Relaxed surfaces of Y12Ni6Pb (Im-3)

Miller indices refer to the conventional cell with roughly a = 9.8 Å. A slab's termination, or an adsorbate's site, needn't be the most stable one. Unless it was free, the lattice is the bulk crystal's, which may come from another functional.

A (110) slab (24 Ni, 4 Pb and 48 Y atoms, net moment 2.2 μB), relaxed in r2SCAN:
76
Lattice="8.4465 0 0 -2.8155 15.9269 0 0 0 29.0931" pbc="T T F"
Pb 0.114 0.087 7.929
Y 2.662 1.906 8.629
Y 5.581 9.902 8.559
Ni 4.735 3.646 8.73
Ni -0.603 11.256 8.713
Y 7.648 3.156 8.943
Y 5.617 6.242 9.039
Y -0.114 14.168 9.017
Y 2.138 11.169 9.097
Y 5.809 0.268 9.719
Y 2.222 5.274 9.727
Y 0.076 8.298 9.706
Y 5.011 13.336 9.708
Ni -0.785 5.41 10.403
Ni 1.997 13.373 10.436
Ni 4.778 10.953 10.88
Ni 3.56 0.914 10.963
Ni 6.308 8.933 10.956
Y 0.693 0.497 11.094
Ni 2.207 3.05 11.093
Y 3.479 8.43 11.056
Y 4.994 3.507 11.22
Y -0.699 11.47 11.196
Ni 0.811 6.545 11.694
Ni 3.536 14.448 11.792
Y -0.014 3.711 12.421
Y 6.321 6.703 12.455
Y 2.753 11.659 12.477
Y 0.632 14.647 12.457
Y 6.296 0.766 13.239
Y 2.829 5.675 13.234
Y 0.665 8.728 13.248
Y 5.627 13.644 13.25
Y 5.636 9.973 13.615
Ni 0.702 0.467 13.735
Y 2.858 2.011 13.661
Ni 3.495 8.446 13.702
Pb -0.032 11.933 14.542
Pb 5.663 3.993 14.551
Ni 2.136 7.481 15.391
Y 2.773 13.916 15.432
Ni 4.929 15.459 15.359
Y -0.005 5.954 15.478
Y 0.004 2.283 15.843
Y 4.966 7.199 15.845
Y 2.802 10.252 15.859
Y -0.665 15.161 15.854
Y 4.999 1.279 16.636
Y 2.878 4.268 16.616
Y -0.69 9.223 16.638
Y 5.645 12.216 16.672
Ni 2.095 1.479 17.301
Ni 4.82 9.382 17.399
Y 6.329 4.457 17.897
Y 0.637 12.42 17.873
Y 2.152 7.497 18.037
Ni 3.424 12.877 18
Y 4.938 15.43 17.999
Ni -0.677 6.994 18.137
Ni 2.071 15.013 18.13
Ni 0.853 4.974 18.213
Ni 3.634 2.553 18.657
Ni 6.416 10.517 18.69
Y 0.62 2.591 19.385
Y 5.555 7.629 19.387
Y 3.409 10.653 19.366
Y -0.178 15.659 19.374
Y 3.493 4.758 19.996
Y 5.745 1.758 20.076
Y 0.014 9.685 20.054
Y -2.017 12.771 20.15
Ni 6.234 4.67 20.38
Ni 0.896 12.281 20.363
Y 0.05 6.025 20.534
Y 2.969 14.021 20.464
Pb 5.517 15.839 21.164

A (110) slab (12 Ni, 2 Pb and 24 Y atoms, net moment 2.4 μB), relaxed in r2SCAN with the first 14 atoms held:
38
Lattice="8.4465 0 0 -2.8155 7.9634 0 0 0 28.2947" pbc="T T F"
Ni -0.675 6.45 11.925
Y 0.03 3.688 12.441
Y 2.164 6.706 12.441
Y 2.164 0.796 13.24
Y 5.601 5.658 13.24
Ni 7.772 0.477 13.72
Y 5.601 2.012 13.748
Pb 2.815 3.982 14.547
Y 0.03 5.952 15.345
Ni -2.141 7.486 15.373
Y 0.03 2.305 15.853
Y 3.467 7.167 15.853
Y 3.467 1.257 16.652
Y 5.601 4.275 16.652
Pb 8.345 0.072 7.949
Y 5.779 1.886 8.656
Ni 3.578 3.443 8.76
Y 0.781 3.116 8.995
Y 2.954 6.189 8.995
Y 2.674 0.265 9.738
Y 6.273 5.354 9.738
Ni 0.787 5.416 10.392
Y 7.747 0.495 11.105
Ni 4.87 0.985 11.051
Ni 6.326 3.043 11.051
Y 3.488 3.506 11.243
Ni 6.454 1.409 17.362
Y 2.158 4.447 17.885
Y -2.161 7.501 18.021
Ni -0.71 4.971 18.066
Ni 0.708 6.976 18.066
Ni 4.861 2.535 18.651
Y -0.602 2.698 19.359
Y 2.887 7.632 19.359
Y 2.815 1.753 20.055
Y 4.917 4.725 20.055
Ni 2.084 4.499 20.388
Y -0.079 6.029 20.497

A (100) slab (18 Ni, 3 Pb and 36 Y atoms, net moment 4.7 μB), relaxed in r2SCAN:
57
Lattice="9.7532 0 0 0 9.7532 0 0 0 28.852" pbc="T T F"
Y 0 1.719 7.8
Y 0 8.034 7.8
Y 1.879 4.877 7.9
Y 7.874 4.877 7.9
Ni 4.877 0 8.406
Ni 0 3.635 9.425
Ni 0 6.118 9.425
Y 3.085 1.854 9.502
Y 6.668 1.854 9.502
Pb 4.877 4.877 9.503
Y 3.085 7.899 9.502
Y 6.668 7.899 9.502
Ni 1.172 0 9.71
Ni 8.581 0 9.71
Ni 4.877 0 10.707
Y 1.88 4.877 11.353
Y 7.873 4.877 11.353
Y 0 1.85 11.48
Y 0 7.904 11.48
Y 4.877 3.02 12.514
Y 4.877 6.733 12.514
Y 2.988 0 12.575
Y 6.765 0 12.575
Ni 0 4.877 13.24
Pb 0 0 14.426
Ni 4.877 1.185 14.426
Y 1.845 3 14.426
Y 7.908 3 14.426
Ni 3.723 4.877 14.426
Ni 6.03 4.877 14.426
Y 1.845 6.753 14.426
Y 7.908 6.753 14.426
Ni 4.877 8.569 14.426
Ni 0 4.877 15.612
Y 2.988 0 16.277
Y 6.765 0 16.277
Y 4.877 3.02 16.337
Y 4.877 6.733 16.337
Y 0 1.85 17.372
Y 0 7.904 17.372
Y 1.88 4.877 17.499
Y 7.873 4.877 17.499
Ni 4.877 0 18.145
Ni 1.172 0 19.142
Ni 8.581 0 19.142
Pb 4.877 4.877 19.349
Y 3.085 1.854 19.35
Y 6.668 1.854 19.35
Ni 0 3.635 19.427
Ni 0 6.118 19.427
Y 3.085 7.899 19.35
Y 6.668 7.899 19.35
Ni 4.877 0 20.446
Y 1.879 4.877 20.952
Y 7.874 4.877 20.952
Y 0 1.719 21.052
Y 0 8.034 21.052

A (111) slab (24 Ni, 4 Pb and 48 Y atoms, net moment 4 μB), relaxed in r2SCAN:
76
Lattice="13.7931 0 0 6.8965 11.9451 0 0 0 25.0963" pbc="T T F"
Y 10.49 0.449 7.917
Y 2.041 2.636 7.917
Y 8.159 8.86 7.917
Ni 7.876 0.92 8.008
Ni 3.755 4.665 8.008
Ni 9.059 6.361 8.008
Y 15.027 6.149 8.182
Y 11.604 7.802 8.182
Y 14.748 9.94 8.182
Pb 0 0 8.363
Y 5.527 2.402 8.352
Y 8.949 3.585 8.352
Y 6.214 5.958 8.352
Y 12.534 3.203 9.025
Y 18.545 9.253 9.025
Y 10.3 11.434 9.025
Ni 10.844 5.307 9.229
Ni 17.568 6.738 9.229
Ni 12.967 11.845 9.229
Ni 14.734 4.32 10.069
Ni 10.167 8.97 10.069
Ni 16.478 10.6 10.069
Y 8.19 0.859 10.627
Y 3.545 4.423 10.627
Y 8.954 6.664 10.627
Y 12.605 6.196 11.057
Y 15.918 7.818 11.057
Y 12.856 9.876 11.057
Y 11.676 0.261 11.15
Y 1.284 1.703 11.15
Pb 6.897 3.982 11.236
Y 7.729 9.981 11.15
Y 4.778 1.235 11.82
Y 10.334 3.52 11.82
Ni 13.004 3.578 11.779
Y 5.577 7.19 11.82
Ni 17.986 9.473 11.779
Ni 10.39 10.84 11.779
Ni 10.3 1.105 13.317
Ni 2.704 2.473 13.317
Y 15.112 4.755 13.276
Ni 7.686 8.367 13.317
Y 10.355 8.425 13.276
Y 15.912 10.71 13.276
Y 12.96 1.964 13.946
Pb 13.793 7.963 13.86
Y 19.405 10.242 13.946
Y 9.014 11.684 13.946
Y 7.833 2.069 14.04
Y 4.772 4.127 14.04
Y 8.085 5.749 14.04
Y 11.735 5.282 14.469
Y 17.145 7.522 14.469
Y 12.499 11.087 14.469
Ni 4.212 1.345 15.027
Ni 10.523 2.975 15.027
Ni 5.955 7.625 15.027
Ni 7.722 0.1 15.867
Ni 3.122 5.207 15.867
Ni 9.845 6.638 15.867
Y 10.39 0.511 16.071
Y 2.145 2.692 16.071
Y 8.155 8.742 16.071
Pb 0 0 16.733
Y 14.476 5.988 16.744
Y 11.74 8.36 16.744
Y 15.163 9.543 16.744
Y 5.942 2.005 16.914
Y 9.085 4.143 16.914
Y 5.662 5.796 16.914
Ni 11.631 5.584 17.088
Ni 16.934 7.28 17.088
Ni 12.814 11.025 17.088
Y 12.53 3.086 17.179
Y 18.649 9.309 17.179
Y 10.2 11.496 17.179

A (211) slab (18 Ni, 3 Pb and 36 Y atoms, net moment 2.6 μB), relaxed in r2SCAN:
57
Lattice="8.4465 0 0 0 13.7931 0 0 0 27.8741" pbc="T T F"
Y 5.617 8.025 7.81
Y 0.133 6.108 8.122
Ni 7.886 9.135 8.501
Y 2.159 8.906 8.819
Ni 0.961 3.671 9.088
Y 3.497 5.582 9.176
Y 6.506 3.37 9.477
Ni 6.402 6.066 9.537
Y 2.966 1.978 9.799
Pb 5.662 0.057 10.072
Y 8.408 11.653 10.141
Ni 4.734 7.901 10.223
Y 4.975 10.595 10.375
Y 7.743 8.209 10.825
Ni 1.993 10.167 11.051
Y 0.691 4.79 11.316
Ni 3.491 4.253 11.386
Y 8.36 1.281 11.634
Y 2.775 7.681 12.016
Y 2.871 13.004 11.951
Y 5.664 5.613 12.158
Ni 2.167 2.438 12.357
Y 4.987 2.138 12.677
Ni 3.559 10.461 12.753
Y 6.297 12.497 13.104
Y 0.648 10.324 13.436
Ni 0.675 12.972 13.436
Y 5.599 9.086 13.702
Pb 0 6.897 13.937
Y 2.847 4.707 14.172
Ni 7.771 0.821 14.439
Y 7.799 3.47 14.438
Y 2.15 1.296 14.77
Ni 4.888 3.332 15.122
Y 3.46 11.655 15.197
Ni 6.28 11.355 15.517
Y 2.783 8.18 15.717
Y 5.575 0.789 15.923
Y 5.672 6.112 15.858
Y 0.086 12.512 16.24
Ni 4.955 9.54 16.488
Y 7.756 9.003 16.558
Ni 6.454 3.626 16.824
Y 0.704 5.585 17.049
Y 3.471 3.198 17.5
Y 0.039 2.14 17.733
Ni 3.712 5.892 17.651
Pb 2.784 13.736 17.802
Y 5.481 11.815 18.075
Ni 2.045 7.727 18.338
Y 1.94 10.423 18.397
Y 4.95 8.211 18.698
Ni 7.485 10.122 18.787
Y 6.287 4.888 19.055
Ni 0.56 4.658 19.373
Y 8.314 7.685 19.752
Y 2.829 5.768 20.064

A (321) slab (24 Ni, 4 Pb and 48 Y atoms, net moment 4.6 μB), relaxed in r2SCAN with the first 38 atoms held:
76
Lattice="8.4465 0 0 -2.8155 21.0692 0 0 0 24.7661" pbc="T T F"
Y 5.661 12.388 10.257
Y 2.786 14.511 10.366
Ni -0.675 21.038 10.401
Y 3.467 18.012 10.613
Ni 6.306 9.602 10.714
Y 4.979 0.38 10.805
Ni -2.141 17.456 10.767
Y 2.164 2.582 10.888
Y 5.601 3.897 10.97
Pb 2.815 6.02 11.08
Y 0.03 8.143 11.189
Y 3.467 9.457 11.272
Ni 7.772 2.438 11.446
Y 0.652 11.659 11.354
Ni 4.956 15.653 11.392
Y -0.652 15.097 11.546
Ni 3.49 12.071 11.758
Y 0.03 18.598 11.793
Y 5.601 20.721 11.903
Y 0.03 4.864 12.863
Y 5.601 6.986 12.973
Ni 2.141 13.514 13.008
Y 6.283 10.487 13.22
Ni 0.675 2.077 13.32
Ni 0.675 9.932 13.374
Y 4.979 13.925 13.412
Y 2.164 16.127 13.494
Y 5.601 17.442 13.577
Pb 2.815 19.564 13.686
Y 2.845 0.618 13.796
Y 6.283 1.933 13.879
Y 3.467 4.135 13.961
Ni -0.675 8.128 13.999
Ni -0.675 15.982 14.052
Y 2.164 7.572 14.153
Ni 6.306 4.546 14.365
Y 2.845 11.073 14.4
Y -0.03 13.196 14.509
Y 2.962 19.79 7.728
Y 2.814 0.817 7.953
Y 3.452 4.445 8.112
Y 2.253 8.063 8.249
Y -0.861 10.238 8.345
Ni 3.702 17.256 8.258
Ni 6.062 4.303 8.384
Ni -0.325 7.628 8.454
Y 2.761 11.551 8.478
Pb -0.014 13.519 8.61
Y 0.823 16.892 8.619
Y 5.761 15.575 8.695
Y -2.131 19.178 8.791
Y 7.696 1.618 8.942
Ni 4.81 2.295 8.863
Ni 4.639 9.732 8.903
Y 0.053 5.095 9.24
Y 5.597 7.148 9.243
Ni 0.85 19.504 9.223
Ni 4.781 6.08 15.543
Y 0.034 18.436 15.523
Y 5.578 20.489 15.526
Y 0.751 2.897 15.825
Ni 3.637 2.22 15.903
Ni 0.992 15.852 15.863
Y -0.685 6.406 15.975
Y 4.808 8.692 16.148
Y -0.13 10.009 16.071
Pb 5.645 12.065 16.156
Y 2.87 14.033 16.288
Ni 5.956 17.956 16.312
Ni 2.384 0.211 16.382
Y -1.955 15.346 16.421
Ni 1.929 8.329 16.508
Y 3.378 17.522 16.517
Y 4.995 0.07 16.654
Y 5.632 3.698 16.813
Y 2.669 5.794 17.038

A (310) slab (24 Ni, 4 Pb and 48 Y atoms, net moment 6.1 μB), relaxed in r2SCAN with the first 31 atoms held:
76
Lattice="9.7532 0 0 -4.8766 15.4211 0 0 0 27.2672" pbc="T T F"
Y 4.877 6.493 11.464
Y 1.899 1.331 11.692
Y 7.854 1.331 11.692
Y 0 11.493 11.887
Y -1.848 8.311 12.017
Y 1.848 8.311 12.017
Pb 4.877 3.084 12.276
Y -3.028 13.278 12.536
Y 3.028 13.278 12.536
Y 4.877 10.097 12.666
Y 1.899 4.838 12.861
Y 7.854 4.838 12.861
Y 0 15.096 13.088
Ni 0 2.715 13.385
Ni 0 6.602 13.449
Ni 3.708 7.711 13.818
Ni 6.046 7.711 13.818
Ni 0 8.82 14.188
Ni 0 12.707 14.252
Y 0 0.325 14.549
Y -1.899 10.584 14.776
Y 1.899 10.584 14.776
Y 4.877 5.324 14.971
Y 3.028 2.143 15.101
Y 6.725 2.143 15.101
Pb 4.877 12.337 15.361
Y -1.848 7.11 15.62
Y 1.848 7.11 15.62
Y 0 3.928 15.75
Y -1.899 14.09 15.945
Y 1.899 14.09 15.945
Ni -1.185 5.053 7.877
Ni 1.185 5.053 7.877
Ni 4.877 9.442 8.139
Y 2.867 7.502 8.559
Y 6.886 7.502 8.559
Y 0 12.504 8.603
Y 0 2.514 8.726
Ni 4.877 5.759 8.71
Y -3.165 14.565 8.977
Y 3.165 14.565 8.977
Pb 0 9.279 9.258
Y 2.983 4.054 9.505
Y 6.771 4.054 9.505
Y 4.877 0.696 9.682
Y -3.056 10.966 9.755
Y 3.056 10.966 9.755
Y 0 5.915 10.057
Ni 4.877 8.803 10.292
Ni 4.877 12.711 10.598
Ni -1.259 13.809 10.558
Ni 1.259 13.809 10.558
Ni 4.877 15.035 11.023
Ni 0 3.442 11.158
Y 4.877 8.926 16.183
Ni 0 11.943 16.569
Ni 4.877 0.279 16.799
Ni 4.877 2.659 17.006
Ni 1.243 1.618 17.08
Ni 8.51 1.618 17.08
Ni 4.877 6.581 17.338
Y 0 9.546 17.612
Y 3.05 4.417 17.853
Y 6.703 4.417 17.853
Y 4.877 14.7 17.981
Y -3.054 11.398 18.116
Y 3.054 11.398 18.116
Pb 0 6.185 18.402
Y 3.128 0.929 18.702
Y 6.625 0.929 18.702
Y 0 13.243 18.766
Ni 4.877 9.633 18.859
Y 0 2.954 19.061
Y 2.997 7.768 19.05
Y 6.756 7.768 19.05
Ni 4.877 5.797 19.51

A (411) slab (30 Ni, 5 Pb and 60 Y atoms, net moment 5.8 μB), relaxed in r2SCAN with the first 49 atoms held:
95
Lattice="13.7931 0 0 -6.8965 14.6297 0 0 0 28.9481" pbc="T T F"
Y -3.484 10.626 11.909
Ni -0.827 10.599 11.9
Y 4.791 1.882 12.03
Y 5.59 5.476 12.103
Ni -3.448 7.738 12.128
Ni 10.345 0.39 12.223
Y 1.307 2.652 12.248
Pb 6.897 11.379 12.175
Y 2.105 6.245 12.321
Y 3.484 12.131 12.441
Ni 0.827 12.158 12.451
Ni -2.622 13.85 13.049
Y -1.307 5.116 13.119
Y 4.791 8.778 13.216
Y 7.695 0.034 13.337
Y 6.098 14.596 13.313
Y 9.002 5.852 13.433
Y 1.307 9.513 13.53
Ni 2.622 0.779 13.6
Ni -0.827 2.472 14.199
Y 10.309 2.498 14.208
Y -2.105 8.384 14.329
Y -1.307 11.978 14.402
Ni 3.448 14.24 14.427
Pb 6.897 3.251 14.474
Ni 3.448 6.892 14.521
Y 8.203 9.154 14.547
Y -4.791 12.747 14.619
Ni 0.827 4.03 14.75
Y 3.484 4.004 14.74
Ni -2.622 5.723 15.348
Y 5.59 11.618 15.418
Y 4.791 0.65 15.515
Y 0.798 6.536 15.636
Y 6.098 6.468 15.611
Y 2.105 12.354 15.732
Y 1.307 1.386 15.829
Ni 9.518 7.281 15.899
Y 3.412 9 16.507
Ni 6.07 8.974 16.497
Y 11.688 0.257 16.628
Y -1.307 3.85 16.7
Ni 3.448 6.112 16.726
Y 8.203 1.027 16.845
Pb 0 9.753 16.773
Ni -3.448 13.394 16.82
Y 9.002 4.62 16.918
Y -3.412 10.506 17.039
Ni 7.723 10.532 17.048
Y 8.131 4.262 7.993
Y 5.585 6.474 8.705
Y 6.224 1.45 8.827
Ni 9.189 2.23 9.097
Y 2.095 7.327 9.102
Y 3.31 3.88 9.566
Ni 6.007 3.906 9.654
Ni 3.744 0.997 9.938
Y 4.744 9.982 9.925
Pb 0.031 4.939 10.006
Ni -3.387 8.54 9.984
Y 1.129 10.876 9.969
Y 2.172 14.353 10.064
Y 10.508 5.722 10.179
Ni 7.777 5.567 10.296
Ni 4.331 7.444 10.687
Y 11.673 2.304 10.808
Y -1.326 13.286 10.841
Y -0.843 8.106 11.011
Y 7.78 8.156 10.974
Ni 2.525 9.072 11.187
Y -4.845 13.987 11.231
Y 8.225 3.026 11.309
Y 5.568 3.476 17.639
Y -2.051 7.145 17.717
Ni 4.371 12.059 17.761
Y -6.054 13.026 17.937
Y -0.883 12.976 17.974
Y 2.12 4.198 18.14
Y 8.223 7.846 18.107
Ni 2.566 13.688 18.262
Ni 6.016 0.935 18.652
Y 3.285 0.78 18.769
Pb -0.031 1.563 18.942
Y 4.725 6.779 18.884
Ni 10.049 5.505 19.011
Y 5.767 10.256 18.979
Y 2.153 11.15 19.023
Ni -3.51 12.592 18.965
Ni 7.786 2.596 19.294
Y 10.483 2.623 19.382
Y 4.802 13.805 19.846
Ni 4.604 4.272 19.851
Y 7.569 5.052 20.121
Y 8.208 0.028 20.243
Y 5.662 2.24 20.956

A (301) slab (24 Ni, 4 Pb and 48 Y atoms, net moment 4.2 μB), relaxed in r2SCAN with the first 37 atoms held:
76
Lattice="9.7532 0 0 4.8766 15.4211 0 0 0 29.3254" pbc="T T F"
Y 4.877 3.896 11.903
Ni 9.753 13.446 11.948
Ni 9.753 1.912 12.012
Y 9.753 8.863 12.423
Y 6.725 15.161 12.52
Y 12.782 15.161 12.52
Y 2.977 6.753 12.909
Y 6.776 6.753 12.909
Ni 3.708 1.542 13.121
Ni 6.046 1.542 13.121
Y 7.854 11.752 13.332
Y 11.653 11.752 13.332
Y 1.848 3.344 13.721
Y 7.905 3.344 13.721
Y 4.877 9.642 13.818
Ni 9.753 1.172 14.23
Ni 4.877 5.059 14.293
Y 9.753 14.609 14.338
Pb 9.753 6.168 14.663
Ni 4.877 7.277 15.032
Y 4.877 13.149 14.987
Ni 9.753 11.164 15.096
Y 4.877 2.695 15.507
Y 7.905 8.993 15.604
Y 11.601 8.993 15.604
Y 1.899 0.584 15.994
Y 7.854 0.584 15.994
Ni 3.708 10.795 16.205
Ni 6.046 10.795 16.205
Y 2.977 5.584 16.416
Y 6.776 5.584 16.416
Y 7.905 12.597 16.805
Y 11.601 12.597 16.805
Y 9.753 3.474 16.903
Ni 9.753 10.425 17.314
Y 4.877 8.441 17.422
Ni 4.877 14.312 17.377
Y 9.753 6.495 7.931
Pb 4.877 3.109 8.798
Y 9.753 9.849 8.923
Ni 4.877 7.953 8.965
Ni 9.753 4.256 9.088
Y 3.108 5.799 9.46
Y 6.645 5.799 9.46
Y 7.849 12.859 10.044
Y 11.657 12.859 10.044
Ni 8.566 7.591 10.11
Ni 10.94 7.591 10.11
Y 1.911 2.499 10.171
Y 7.842 2.499 10.171
Y 3.088 9.427 10.561
Y 6.665 9.427 10.561
Y 4.877 0.513 10.791
Ni 9.753 11.18 11.077
Ni 4.877 7.314 11.16
Y 9.753 5.32 11.339
Pb 4.877 12.28 11.561
Pb 4.877 0.053 17.769
Y 9.753 6.998 18.005
Ni 4.877 5.094 18.192
Ni 9.753 1.161 18.256
Y 4.877 11.884 18.468
Y 3.082 2.906 18.78
Y 6.671 2.906 18.78
Y 7.925 9.823 19.088
Y 11.582 9.823 19.088
Ni 8.55 4.734 19.173
Ni 10.957 4.734 19.173
Y 6.778 14.903 19.294
Y 12.728 14.903 19.294
Y 3.058 6.478 19.829
Y 6.696 6.478 19.829
Ni 9.753 8.048 20.309
Y 9.753 2.471 20.421
Ni 4.877 4.416 20.37
Y 9.753 5.747 21.387
